Relaxed structures from a DFT study of Mo substituting for Co at the Σ11 (113)[1-10] symmetric tilt grain boundary in fluorite CoSi2

They can include metastable forms and reference structures, such as a clean host or a free molecule. Learned potentials proposed many of the starting structures, and made any amorphous part.

A periodic cell (Co31MoSi64), relaxed in r2SCAN:
96
Lattice="10.6311 0 0 0 10.6311 0 0 0 10.6311" pbc="T T T"
Si 1.28 1.309 1.317
Si 9.311 1.311 1.319
Si 1.282 3.974 1.328
Si 9.309 3.971 1.324
Si 1.312 6.638 1.308
Si 3.967 6.613 1.317
Si 6.623 6.608 1.313
Si 9.279 6.64 1.312
Si 1.289 9.262 1.321
Si 3.978 9.27 1.306
Si 6.613 9.273 1.308
Si 9.301 9.258 1.316
Si 6.755 1.296 1.45
Si 3.875 4.03 1.41
Si 6.713 4.03 1.409
Si 3.83 1.305 1.454
Co 10.61 7.947 2.648
Co 5.296 7.97 2.612
Co 2.651 10.571 2.634
Co 7.942 10.572 2.634
Co 10.61 2.623 2.657
Co 5.293 2.656 2.674
Co 2.611 5.32 2.672
Co 7.978 5.318 2.67
Si 1.307 1.285 3.979
Si 3.967 1.309 4.005
Si 6.623 1.312 4.006
Si 9.284 1.281 3.975
Si 1.3 3.955 3.983
Si 3.957 3.975 4.002
Si 6.632 3.97 4
Si 9.29 3.961 3.985
Si 1.29 6.636 3.993
Si 3.975 6.638 3.971
Si 6.616 6.64 3.974
Si 9.299 6.631 3.991
Si 1.309 9.273 3.974
Si 3.964 9.261 3.995
Si 6.626 9.259 3.991
Si 9.283 9.275 3.978
Co 2.627 2.624 5.305
Co 7.963 2.623 5.303
Co 5.296 5.311 5.303
Co 10.61 5.288 5.303
Co 2.636 7.947 5.304
Co 7.955 7.947 5.303
Co 5.296 10.601 5.304
Co 10.611 10.598 5.304
Si 1.307 1.281 6.628
Si 3.966 1.311 6.603
Si 6.625 1.308 6.602
Si 9.284 1.285 6.633
Si 1.3 3.962 6.626
Si 3.959 3.972 6.605
Si 6.631 3.974 6.607
Si 9.292 3.954 6.622
Si 1.292 6.631 6.613
Si 3.974 6.641 6.636
Si 6.618 6.637 6.633
Si 9.298 6.635 6.616
Si 1.307 9.274 6.632
Si 3.968 9.259 6.613
Si 6.626 9.261 6.615
Si 9.283 9.272 6.631
Co 5.295 2.656 7.933
Co 2.612 5.32 7.936
Co 7.98 5.318 7.935
Co 10.612 2.623 7.951
Co 10.611 7.946 7.959
Co 5.296 7.969 7.996
Co 2.65 10.571 7.972
Co 7.941 10.571 7.975
Si 3.834 1.299 9.156
Si 6.758 1.303 9.153
Si 3.875 4.031 9.2
Si 6.716 4.03 9.197
Si 1.279 1.31 9.291
Si 9.314 1.308 9.288
Si 1.284 3.972 9.28
Si 9.307 3.974 9.284
Si 1.309 6.642 9.3
Si 3.969 6.61 9.29
Si 6.622 6.611 9.293
Si 9.281 6.637 9.296
Si 1.292 9.259 9.287
Si 3.978 9.276 9.302
Si 6.616 9.267 9.298
Si 9.301 9.261 9.29
Mo 5.296 2.509 10.619
Co 2.61 2.656 10.62
Co 7.981 2.655 10.619
Co 5.294 5.225 10.619
Co 10.611 5.31 10.62
Co 2.672 7.971 10.619
Co 7.919 7.969 10.619
Co 10.612 10.601 10.619

A periodic cell (Co31MoSi64), relaxed in r2SCAN:
96
Lattice="10.6311 0 0 0 10.6311 0 0 0 10.6311" pbc="T T T"
Co 2.678 2.613 0.001
Co 7.872 2.592 0
Co 5.245 5.309 0.002
Co 2.68 8.008 0.001
Co 7.874 8.027 -0.001
Mo 5.978 10.622 0.003
Si 1.321 1.314 1.322
Si 4.062 1.309 1.315
Si 9.297 1.318 1.323
Si 1.293 3.965 1.308
Si 6.583 4.04 1.346
Si 9.256 3.962 1.313
Si 6.585 6.58 1.343
Si 1.296 6.659 1.304
Si 9.253 6.658 1.317
Si 1.32 9.303 1.323
Si 4.063 9.313 1.312
Si 9.299 9.303 1.319
Si 3.924 3.991 1.35
Si 3.924 6.631 1.352
Si 6.677 1.608 1.614
Si 6.68 9.01 1.617
Co 10.595 2.631 2.636
Co 7.955 5.311 2.646
Co 10.594 7.989 2.636
Co 2.677 10.625 2.617
Co 7.873 10.625 2.597
Co 5.238 2.745 2.75
Co 2.567 5.312 2.652
Co 5.238 7.877 2.751
Si 1.295 1.302 3.966
Si 3.926 1.34 3.995
Si 6.583 1.34 4.046
Si 9.254 1.31 3.966
Si 1.256 3.971 3.976
Si 3.877 4.016 4.02
Si 6.629 4.014 4.019
Si 9.272 3.974 3.981
Si 3.876 6.607 4.018
Si 6.628 6.609 4.021
Si 9.274 6.646 3.978
Si 1.255 6.65 3.979
Si 1.295 9.32 3.963
Si 3.924 9.281 3.999
Si 6.586 9.281 4.044
Si 9.253 9.31 3.97
Co 2.567 2.644 5.314
Co 7.955 2.642 5.315
Co 5.261 5.313 5.318
Co 10.585 5.31 5.315
Co 2.565 7.978 5.316
Co 7.955 7.978 5.316
Co 5.247 10.627 5.314
Co 10.571 10.626 5.316
Si 3.926 1.344 6.634
Si 6.586 1.338 6.586
Si 3.877 4.011 6.611
Si 6.626 4.015 6.614
Si 3.874 6.612 6.615
Si 6.631 6.606 6.613
Si 3.929 9.277 6.631
Si 6.583 9.283 6.587
Si 1.296 1.299 6.664
Si 9.251 1.313 6.664
Si 1.258 3.973 6.654
Si 9.275 3.973 6.652
Si 1.258 6.647 6.651
Si 9.273 6.648 6.653
Si 1.295 9.325 6.668
Si 9.254 9.307 6.661
Co 5.236 2.744 7.884
Co 5.238 7.878 7.884
Co 10.597 2.631 7.994
Co 2.567 5.31 7.982
Co 7.953 5.309 7.984
Co 10.597 7.99 7.993
Co 2.681 10.626 8.014
Co 7.873 10.627 8.032
Si 6.678 1.608 9.019
Si 6.683 9.012 9.015
Si 1.322 1.318 9.309
Si 4.064 1.305 9.321
Si 9.298 1.316 9.307
Si 1.296 3.958 9.325
Si 3.924 3.995 9.285
Si 6.585 4.038 9.287
Si 9.253 3.964 9.315
Si 3.926 6.628 9.282
Si 6.583 6.581 9.288
Si 1.295 6.664 9.327
Si 9.256 6.654 9.311
Si 1.323 9.3 9.307
Si 4.065 9.314 9.323
Si 9.297 9.305 9.308
Co 10.572 5.311 10.629
Co 10.614 10.626 10.63

A periodic cell (Co59MoSi120), relaxed in r2SCAN with the first 26 atoms held:
180
Lattice="9.3966 6.233 0 -5.638 6.233 0 0 0 24.167" pbc="T T T"
Si -1.751 3.025 0.036
Si 1.753 2.995 0.038
Si 3.632 9.229 0.038
Si 0.128 9.258 0.036
Si -3.774 4.719 1.103
Si 3.744 4.719 1.103
Si 0.012 4.784 1.135
Si 1.891 11.017 1.135
Si -1.89 6.442 1.382
Si 5.627 6.442 1.382
Si 0.009 0.153 1.489
Si 1.889 6.386 1.489
Si 1.903 6.186 22.574
Si 3.783 12.419 22.574
Si -1.891 6.326 22.694
Si 5.626 6.326 22.694
Co -0.003 2.228 22.853
Co 1.876 8.461 22.853
Si -3.765 4.527 23.04
Si 3.752 4.527 23.04
Si -0.001 4.692 23.037
Si 1.878 10.925 23.037
Co -3.831 6.83 24.094
Co 3.687 6.83 24.094
Co 0.06 6.886 24.142
Co 7.578 6.886 24.142
Co -1.872 4.108 2.03
Co 5.644 4.108 2.03
Co 1.87 4.044 2.053
Co 3.749 10.278 2.051
Si 1.881 1.765 2.289
Si -0.003 8.031 2.283
Si 3.762 7.998 2.283
Si 7.517 8.031 2.285
Si -0.012 3.489 3.288
Si 3.767 3.487 3.272
Si 1.868 9.72 3.285
Si 5.646 9.719 3.27
Co 5.64 7.438 3.446
Co -0.003 1.211 3.484
Co -1.876 7.439 3.45
Co 1.877 7.444 3.475
Si 1.877 5.188 4.049
Si 3.757 11.422 4.043
Si -1.88 5.196 4.052
Si 5.64 5.195 4.052
Si -3.753 6.877 4.726
Si -0.004 6.883 4.73
Si 3.762 6.874 4.716
Si 7.507 6.883 4.733
Co -3.761 4.622 5.244
Co 3.759 4.626 5.25
Co -0.002 4.632 5.261
Co 1.878 10.862 5.255
Si -0.009 2.329 5.55
Si 5.635 8.549 5.534
Si -1.875 8.555 5.541
Si 1.882 8.555 5.544
Si 1.879 4.048 6.438
Si -1.883 4.056 6.432
Si 5.634 4.053 6.432
Si 3.758 10.285 6.425
Co 1.875 1.75 6.726
Co 0.008 7.987 6.737
Co 3.759 7.972 6.719
Co 7.504 7.988 6.744
Si -3.766 5.731 7.238
Si 7.522 5.733 7.248
Si 0.009 5.732 7.259
Si 3.75 5.725 7.252
Si 0.001 1.174 7.914
Si -1.883 7.417 7.91
Si 1.882 7.411 7.952
Si 5.628 7.416 7.951
Co -1.879 5.188 8.492
Co 1.882 5.156 8.515
Co 5.627 5.171 8.495
Co 3.763 11.401 8.507
Si -1.908 2.902 8.714
Si 1.877 2.874 8.721
Si 0.011 9.113 8.713
Si 3.761 9.083 8.662
Si -3.678 4.616 9.688
Si -0.026 4.603 9.685
Si 3.772 4.561 9.689
Si 1.804 10.838 9.664
Co -0.035 2.284 9.928
Co -1.866 8.473 9.94
Co 1.92 8.546 9.985
Co 5.598 8.543 9.997
Si 0.021 0.074 10.502
Si 1.894 6.137 10.548
Si 5.643 6.146 10.563
Si -1.916 6.192 10.573
Co 3.752 10.254 10.757
Si 3.755 7.777 10.934
Si 0.034 7.859 10.883
Si 7.482 7.871 10.902
Si 1.869 1.826 11.001
Si -0.219 3.312 11.949
Co -0.033 5.71 11.928
Si 3.975 3.271 11.957
Co -3.854 5.641 11.999
Co 3.819 5.634 11.974
Co 7.59 5.664 12.023
Si 2 9.485 12.098
Si 5.499 9.474 12.107
Mo 1.87 3.831 13.1
Si 3.783 7.716 13.207
Si -0.018 7.804 13.155
Si 7.527 7.797 13.165
Si 1.867 1.325 13.269
Si -1.86 6.038 13.458
Si 5.669 6.061 13.492
Si 1.866 6.216 13.532
Si 3.719 12.324 13.563
Co -1.884 8.379 14.132
Co 1.884 8.422 14.114
Co 5.645 8.408 14.114
Co -0.01 2.175 14.152
Si -3.765 4.464 14.376
Si 1.883 10.709 14.373
Si -0.077 4.432 14.523
Si 3.854 4.44 14.473
Si 1.885 2.722 15.419
Si -1.902 2.758 15.374
Si 0.009 8.988 15.369
Si 3.767 8.991 15.373
Co 1.89 5.048 15.566
Co -1.907 5.059 15.56
Co 5.67 5.051 15.566
Co 3.756 11.267 15.569
Si -0.011 1.048 16.143
Si -1.869 7.289 16.149
Si 1.888 7.292 16.145
Si 5.64 7.294 16.138
Si 0.002 5.615 16.828
Si 3.769 5.602 16.845
Si 7.529 5.61 16.831
Si -3.771 5.597 16.851
Co 0.006 7.859 17.342
Co 3.762 7.851 17.346
Co 7.516 7.862 17.343
Co 1.879 1.622 17.356
Si -1.894 3.933 17.649
Si 5.642 3.93 17.649
Si 3.764 10.153 17.648
Si 1.887 3.936 17.655
Si -0.005 2.199 18.526
Si -1.872 8.424 18.534
Si 1.885 8.432 18.524
Si 5.64 8.424 18.535
Co -0.001 4.508 18.814
Co 1.884 10.74 18.823
Co -3.76 4.49 18.862
Co 3.763 4.49 18.855
Si -3.766 6.743 19.345
Si 3.755 6.748 19.343
Si 0.007 6.752 19.341
Si 7.524 6.751 19.34
Si -1.872 5.06 20.049
Si 1.875 5.059 20.045
Si 5.647 5.06 20.047
Si 3.754 11.292 20.048
Co 0.002 1.076 20.594
Co -1.878 7.296 20.593
Co 1.881 7.304 20.594
Co 5.642 7.294 20.598
Si -0.007 3.392 20.763
Si 3.765 3.352 20.828
Si 1.874 9.621 20.766
Si 5.643 9.583 20.829
Si 1.952 1.624 21.773
Si -0.079 7.88 21.785
Si 3.831 7.858 21.769
Si 7.438 7.88 21.787
Co 1.849 3.908 22.083
Co -1.854 3.961 22.098
Co 5.663 3.961 22.098
Co 3.729 10.141 22.085

A periodic cell (Co59MoSi120), relaxed in r2SCAN with the first 26 atoms held:
180
Lattice="9.3966 6.233 0 -5.638 6.233 0 0 0 24.167" pbc="T T T"
Si -1.751 3.025 0.036
Si 1.753 2.995 0.038
Si 3.632 9.229 0.038
Si 0.128 9.258 0.036
Si -3.774 4.719 1.103
Si 3.744 4.719 1.103
Si 0.012 4.784 1.135
Si 1.891 11.017 1.135
Si -1.89 6.442 1.382
Si 5.627 6.442 1.382
Si 0.009 0.153 1.489
Si 1.889 6.386 1.489
Si 1.903 6.186 22.574
Si 3.783 12.419 22.574
Si -1.891 6.326 22.694
Si 5.626 6.326 22.694
Co -0.003 2.228 22.853
Co 1.876 8.461 22.853
Si -3.765 4.527 23.04
Si 3.752 4.527 23.04
Si -0.001 4.692 23.037
Si 1.878 10.925 23.037
Co -3.831 6.83 24.094
Co 3.687 6.83 24.094
Co 0.06 6.886 24.142
Co 7.578 6.886 24.142
Co -1.873 4.11 2.025
Co 5.644 4.112 2.029
Co 1.87 4.047 2.051
Co 3.749 10.28 2.05
Si 1.882 1.769 2.282
Si -0.001 8.034 2.278
Si 3.762 8.002 2.283
Si 7.517 8.035 2.279
Si -0.014 3.496 3.282
Si 3.768 3.497 3.268
Si 1.868 9.729 3.282
Si 5.649 9.727 3.266
Co 5.644 7.449 3.445
Co -1.875 7.451 3.446
Co -0.003 1.22 3.476
Co 1.877 7.454 3.476
Si -1.877 5.21 4.038
Si 1.876 5.202 4.037
Si 5.64 5.209 4.045
Si 3.76 11.436 4.037
Si -3.753 6.891 4.713
Si -0.007 6.902 4.732
Si 3.766 6.891 4.71
Si 7.512 6.905 4.737
Co -3.753 4.641 5.233
Co -0.005 4.648 5.244
Co 3.756 4.643 5.238
Co 1.881 10.882 5.246
Si -0.005 2.343 5.54
Si -1.876 8.571 5.533
Si 1.875 8.577 5.541
Si 5.646 8.568 5.533
Si -1.881 4.083 6.427
Si 1.875 4.075 6.413
Si 5.636 4.074 6.416
Si 3.765 10.306 6.407
Co 1.88 1.769 6.71
Co -0.004 8.016 6.746
Co 3.76 7.996 6.707
Co 7.518 8.019 6.755
Si -3.758 5.76 7.22
Si 0.003 5.761 7.225
Si 3.742 5.757 7.228
Si 7.532 5.762 7.228
Si 0.006 1.221 7.939
Si 1.88 7.445 7.929
Si 5.632 7.448 7.94
Si -1.883 7.451 7.935
Co -1.875 5.221 8.483
Co 1.86 5.2 8.48
Co 5.633 5.201 8.459
Co 3.777 11.437 8.471
Si 3.768 9.122 8.643
Si -1.876 2.932 8.72
Si 1.887 2.884 8.656
Si -0.013 9.144 8.73
Si 3.819 4.632 9.636
Si 1.826 10.882 9.61
Si -3.667 4.652 9.68
Si -0.075 4.663 9.662
Co 0.037 2.378 9.989
Co -1.921 8.514 9.993
Co 1.917 8.582 9.957
Co 5.618 8.58 9.98
Si -0.031 0.095 10.436
Si 5.66 6.224 10.494
Si 1.831 6.344 10.463
Si -1.85 6.195 10.591
Co 1.879 4.055 10.744
Co 3.775 10.283 10.74
Si 1.869 1.55 10.941
Si 3.77 7.821 10.898
Si 7.524 8.008 10.934
Si 0.01 8.19 11.056
Co 3.697 5.694 11.876
Co 7.593 5.731 11.851
Co 0.076 5.659 11.979
Si 3.506 3.238 12.078
Si 0.145 3.271 12.121
Co -3.817 5.574 12.08
Si 2.132 9.501 12.071
Si 5.53 9.456 12.112
Si 1.868 1.446 13.21
Mo 5.636 3.851 13.209
Si 3.71 7.704 13.19
Si 7.573 7.787 13.165
Si 5.661 6.208 13.252
Si 0.017 7.526 13.279
Si -1.902 5.982 13.462
Si 1.926 6.043 13.543
Si 3.739 12.324 13.548
Co 0.025 2.206 14.139
Co -1.889 8.326 14.134
Co 5.626 8.283 14.129
Co 1.892 8.408 14.164
Si -3.769 4.406 14.399
Si 0.008 4.457 14.427
Si 1.926 10.683 14.546
Si 3.729 4.382 14.583
Si -1.879 2.746 15.361
Si 1.884 2.723 15.391
Si -0.012 8.903 15.406
Si 3.776 8.973 15.379
Co -1.892 5.011 15.555
Co 1.917 5.028 15.597
Co 3.751 11.27 15.584
Si 0.013 1.057 16.144
Si -1.9 7.242 16.16
Si 1.893 7.266 16.163
Si 5.648 7.276 16.174
Si -3.755 5.582 16.847
Si -0.006 5.592 16.829
Si 7.497 5.603 16.843
Si 3.79 5.579 16.883
Co 3.783 7.818 17.347
Co 7.513 7.834 17.336
Co 1.878 1.604 17.362
Co 0.001 7.859 17.352
Si -1.889 3.903 17.65
Si 1.867 3.904 17.672
Si 5.623 3.895 17.685
Si 3.78 10.127 17.663
Si -0.005 2.183 18.524
Si 1.898 8.405 18.531
Si 5.647 8.428 18.545
Si -1.886 8.398 18.552
Co -0.01 4.493 18.821
Co 1.871 10.722 18.797
Co -3.758 4.481 18.864
Co 3.763 4.474 18.862
Si 0 6.733 19.343
Si -3.762 6.735 19.353
Si 3.749 6.735 19.361
Si 7.526 6.739 19.352
Si 1.872 5.05 20.045
Si 3.747 11.284 20.039
Si -1.876 5.054 20.052
Si 5.648 5.051 20.071
Co -0.004 1.065 20.596
Co -1.873 7.29 20.604
Co 1.874 7.299 20.592
Co 5.64 7.289 20.598
Si 3.766 3.342 20.836
Si -0.011 3.381 20.768
Si 1.869 9.617 20.761
Si 5.644 9.577 20.836
Si 1.949 1.62 21.769
Si -0.078 7.871 21.798
Si 3.828 7.857 21.769
Si 7.438 7.878 21.787
Co 1.851 3.905 22.082
Co -1.855 3.958 22.101
Co 5.663 3.954 22.103
Co 3.726 10.144 22.078

A periodic cell (Co59MoSi120), relaxed in r2SCAN with the first 26 atoms held:
180
Lattice="9.3966 6.233 0 -5.638 6.233 0 0 0 24.167" pbc="T T T"
Si -1.751 3.025 0.036
Si 1.753 2.995 0.038
Si 3.632 9.229 0.038
Si 0.128 9.258 0.036
Si -3.774 4.719 1.103
Si 3.744 4.719 1.103
Si 0.012 4.784 1.135
Si 1.891 11.017 1.135
Si -1.89 6.442 1.382
Si 5.627 6.442 1.382
Si 0.009 0.153 1.489
Si 1.889 6.386 1.489
Si 1.903 6.186 22.574
Si 3.783 12.419 22.574
Si -1.891 6.326 22.694
Si 5.626 6.326 22.694
Co -0.003 2.228 22.853
Co 1.876 8.461 22.853
Si -3.765 4.527 23.04
Si 3.752 4.527 23.04
Si -0.001 4.692 23.037
Si 1.878 10.925 23.037
Co -3.831 6.83 24.094
Co 3.687 6.83 24.094
Co 0.06 6.886 24.142
Co 7.578 6.886 24.142
Co -1.873 4.109 2.027
Co 5.644 4.111 2.03
Co 1.87 4.046 2.052
Co 3.749 10.279 2.053
Si 1.881 1.767 2.285
Si -0.001 8.033 2.282
Si 3.762 8.001 2.286
Si 7.515 8.033 2.281
Si -0.014 3.491 3.283
Si 3.768 3.494 3.272
Si 1.866 9.727 3.288
Si 5.648 9.723 3.269
Co -1.876 7.447 3.448
Co 5.643 7.445 3.45
Co -0.006 1.216 3.478
Co 1.877 7.45 3.48
Si -1.88 5.205 4.043
Si 1.877 5.197 4.04
Si 3.755 11.429 4.042
Si 5.639 5.203 4.052
Si -3.755 6.884 4.713
Si -0.008 6.896 4.736
Si 3.765 6.885 4.718
Si 7.511 6.896 4.741
Co -3.759 4.634 5.239
Co -0.005 4.64 5.245
Co 3.757 4.636 5.247
Co 1.877 10.875 5.258
Si -0.009 2.335 5.543
Si -1.879 8.563 5.538
Si 1.876 8.569 5.548
Si 5.646 8.56 5.542
Si -1.884 4.065 6.424
Si 1.873 4.065 6.417
Si 5.633 4.067 6.434
Si 3.761 10.298 6.421
Co 1.872 1.755 6.711
Co 3.761 7.988 6.719
Co -0.005 8.007 6.75
Co 7.518 8.002 6.763
Si -3.768 5.745 7.23
Si 0.003 5.75 7.228
Si 3.744 5.745 7.24
Si 7.528 5.747 7.246
Si -1.886 7.431 7.93
Si 1.875 7.432 7.934
Si 0.006 1.204 7.952
Si 5.633 7.433 7.954
Co -1.881 5.196 8.472
Co 1.858 5.19 8.486
Co 5.633 5.19 8.488
Co 3.767 11.422 8.499
Si -1.874 2.911 8.731
Si 1.876 2.865 8.657
Si -0.012 9.124 8.747
Si 3.771 9.103 8.66
Si 1.819 10.856 9.637
Si -3.672 4.631 9.679
Si -0.082 4.64 9.661
Si 3.817 4.612 9.651
Co 0.041 2.343 10.009
Co -1.925 8.5 9.971
Co 1.917 8.551 9.971
Co 5.626 8.559 9.997
Si -0.038 0.069 10.488
Si -1.857 6.197 10.549
Si 1.827 6.326 10.494
Si 5.656 6.181 10.554
Co 1.873 4.041 10.727
Co 3.768 10.258 10.755
Si 3.776 7.791 10.915
Si 1.881 1.548 10.975
Si 7.521 7.973 10.955
Si -0.008 8.116 11.077
Co 0.044 5.675 11.935
Co -3.813 5.614 12.045
Co 3.693 5.694 11.969
Co 7.566 5.683 11.96
Si 3.456 3.209 12.066
Si 0.129 3.284 12.117
Si 2.109 9.469 12.078
Si 5.525 9.472 12.11
Mo 5.553 3.757 13.125
Si 3.739 7.721 13.204
Si 7.594 7.777 13.184
Si 2.094 1.478 13.289
Si -1.88 5.921 13.438
Si -0.13 7.53 13.37
Si 1.858 6.096 13.531
Si 5.677 6.189 13.471
Si 3.783 12.333 13.55
Co 0.1 2.17 14.123
Co 1.884 8.398 14.145
Co 5.655 8.376 14.119
Si -3.762 4.43 14.394
Si 0 4.425 14.41
Si 3.686 4.576 14.43
Si 1.962 10.682 14.497
Si 1.921 2.718 15.401
Si -1.846 2.752 15.365
Si 0.026 8.96 15.405
Si 3.779 8.978 15.383
Co -1.88 5.049 15.54
Co 1.883 4.984 15.567
Co 5.633 5.043 15.554
Co 3.795 11.272 15.58
Si 0.013 1.051 16.145
Si -1.89 7.273 16.123
Si 1.89 7.257 16.146
Si 5.643 7.281 16.159
Si 0.004 5.579 16.827
Si 7.522 5.602 16.828
Si -3.741 5.577 16.858
Si 3.771 5.596 16.86
Co -0.021 7.849 17.312
Co 3.757 7.843 17.349
Co 7.524 7.85 17.333
Co 1.895 1.607 17.352
Si -1.885 3.92 17.647
Si 1.876 3.916 17.671
Si 5.638 3.935 17.662
Si 3.774 10.145 17.658
Si 0.007 2.189 18.521
Si -1.876 8.412 18.549
Si 1.871 8.422 18.516
Si 5.644 8.417 18.532
Co -0.002 4.5 18.824
Co 1.882 10.733 18.819
Co -3.753 4.48 18.865
Co 3.76 4.483 18.862
Si -3.759 6.737 19.344
Si 0.001 6.743 19.329
Si 3.751 6.743 19.346
Si 7.529 6.745 19.34
Si 1.874 5.056 20.047
Si 3.755 11.288 20.044
Si -1.87 5.051 20.055
Si 5.647 5.055 20.053
Co 0.007 1.07 20.591
Co -1.874 7.291 20.599
Co 1.87 7.306 20.585
Co 5.642 7.288 20.593
Si 3.765 3.347 20.833
Si -0.008 3.384 20.767
Si 1.872 9.619 20.764
Si 5.644 9.577 20.832
Si 1.953 1.624 21.77
Si -0.078 7.876 21.79
Si 3.828 7.858 21.762
Si 7.441 7.877 21.781
Co 1.85 3.907 22.085
Co -1.855 3.955 22.102
Co 5.663 3.957 22.1
Co 3.729 10.14 22.085

A periodic cell (Co59MoSi120), relaxed in r2SCAN with the first 26 atoms held:
180
Lattice="9.3966 6.233 0 -5.638 6.233 0 0 0 24.167" pbc="T T T"
Si -1.751 3.025 0.036
Si 1.753 2.995 0.038
Si 3.632 9.229 0.038
Si 0.128 9.258 0.036
Si -3.774 4.719 1.103
Si 3.744 4.719 1.103
Si 0.012 4.784 1.135
Si 1.891 11.017 1.135
Si -1.89 6.442 1.382
Si 5.627 6.442 1.382
Si 0.009 0.153 1.489
Si 1.889 6.386 1.489
Si 1.903 6.186 22.574
Si 3.783 12.419 22.574
Si -1.891 6.326 22.694
Si 5.626 6.326 22.694
Co -0.003 2.228 22.853
Co 1.876 8.461 22.853
Si -3.765 4.527 23.04
Si 3.752 4.527 23.04
Si -0.001 4.692 23.037
Si 1.878 10.925 23.037
Co -3.831 6.83 24.094
Co 3.687 6.83 24.094
Co 0.06 6.886 24.142
Co 7.578 6.886 24.142
Co -1.872 4.111 2.027
Co 5.645 4.111 2.029
Co 1.87 4.048 2.053
Co 3.75 10.28 2.052
Si 1.882 1.769 2.284
Si 0 8.034 2.281
Si 3.763 8.001 2.284
Si 7.519 8.034 2.281
Si -0.012 3.496 3.286
Si 3.769 3.495 3.271
Si 1.868 9.728 3.285
Si 5.65 9.727 3.269
Co -1.874 7.45 3.448
Co 5.646 7.447 3.447
Co -0.002 1.219 3.479
Co 1.878 7.452 3.478
Si -1.874 5.208 4.042
Si 1.878 5.199 4.04
Si 5.643 5.206 4.048
Si 3.761 11.434 4.041
Si -3.751 6.89 4.718
Si -0.004 6.9 4.736
Si 3.768 6.887 4.71
Si 7.514 6.903 4.743
Co -3.75 4.64 5.239
Co -0.002 4.645 5.25
Co 3.762 4.64 5.243
Co 1.881 10.88 5.252
Si -0.004 2.34 5.546
Si -1.871 8.568 5.537
Si 1.879 8.574 5.545
Si 5.65 8.567 5.535
Si -1.879 4.081 6.434
Si 1.88 4.069 6.416
Si 5.639 4.071 6.43
Si 3.767 10.303 6.412
Co 1.884 1.765 6.716
Co 3.768 7.99 6.706
Co 0.001 8.011 6.751
Co 7.516 8.017 6.763
Si -3.757 5.756 7.228
Si 0.009 5.754 7.234
Si 3.752 5.75 7.235
Si 7.529 5.759 7.236
Si 0.007 1.219 7.943
Si -1.876 7.445 7.939
Si 1.888 7.433 7.926
Si 5.633 7.442 7.956
Co -1.874 5.217 8.495
Co 1.876 5.185 8.485
Co 5.637 5.196 8.483
Co 3.772 11.438 8.473
Si 3.777 9.114 8.644
Si -1.883 2.926 8.731
Si 1.889 2.875 8.664
Si -0.003 9.133 8.745
Si 1.828 10.87 9.627
Si -3.669 4.647 9.678
Si 3.828 4.618 9.654
Si -0.063 4.657 9.659
Co 1.935 8.568 9.943
Co 0.029 2.373 9.994
Co -1.907 8.502 10
Co 5.606 8.565 10
Si -0.039 0.091 10.459
Si 5.667 6.207 10.537
Si 1.853 6.335 10.452
Si -1.84 6.197 10.599
Co 3.779 10.285 10.726
Co 1.888 4.044 10.758
Si 1.871 1.55 10.931
Si 3.767 7.808 10.954
Si 7.518 8 10.951
Si 0.036 8.13 11.076
Co 0.1 5.683 11.945
Co 3.722 5.678 11.925
Co 7.585 5.747 11.922
Co -3.801 5.603 12.048
Si 3.528 3.219 12.081
Si 0.136 3.272 12.122
Si 2.172 9.478 12.056
Si 5.539 9.493 12.101
Mo 0.066 10.006 13.129
Si 1.867 1.463 13.205
Si 7.507 7.791 13.184
Si 3.506 7.748 13.281
Si -1.874 6.002 13.438
Si 5.589 6.206 13.415
Si 0.115 7.527 13.364
Si 3.75 12.353 13.547
Si 1.908 5.989 13.563
Co 0 2.186 14.142
Co -1.884 8.319 14.126
Co 5.544 8.367 14.099
Si -0.028 4.427 14.434
Si -3.763 4.456 14.356
Si 1.942 10.813 14.426
Si 3.701 4.338 14.585
Si -1.922 2.747 15.363
Si 1.868 2.722 15.392
Si -0.024 8.935 15.397
Si 3.74 8.963 15.393
Co -1.905 5.02 15.542
Co 1.865 5.042 15.587
Co 5.636 5.03 15.562
Co 3.751 11.221 15.559
Si -0.003 1.029 16.142
Si 1.885 7.273 16.122
Si 5.633 7.273 16.149
Si -1.901 7.253 16.159
Si -3.767 5.574 16.835
Si -0.033 5.578 16.833
Si 7.504 5.606 16.837
Si 3.77 5.577 16.878
Co 3.746 7.834 17.336
Co 7.51 7.846 17.333
Co 0.025 7.852 17.317
Co 1.873 1.599 17.352
Si -1.887 3.913 17.648
Si 1.87 3.904 17.665
Si 5.63 3.929 17.668
Si 3.767 10.145 17.668
Si -0.009 2.186 18.521
Si -1.872 8.405 18.53
Si 1.883 8.418 18.539
Si 5.632 8.415 18.528
Co -0.006 4.498 18.825
Co 1.878 10.734 18.821
Co -3.76 4.479 18.859
Co 3.755 4.468 18.867
Si -3.768 6.736 19.347
Si 0.009 6.741 19.329
Si 3.743 6.732 19.341
Si 7.523 6.744 19.34
Si -1.879 5.051 20.047
Si 3.752 11.287 20.045
Si 1.871 5.048 20.052
Si 5.642 5.051 20.054
Co -0.002 1.067 20.597
Co -1.87 7.288 20.589
Co 1.874 7.301 20.596
Co 5.633 7.289 20.585
Si 3.762 3.34 20.834
Si -0.007 3.383 20.766
Si 1.871 9.617 20.767
Si 5.643 9.577 20.831
Si 1.952 1.622 21.763
Si -0.08 7.875 21.79
Si 3.828 7.856 21.767
Si 7.434 7.877 21.782
Co 1.85 3.902 22.089
Co -1.855 3.957 22.1
Co 5.662 3.957 22.101
Co 3.729 10.14 22.084
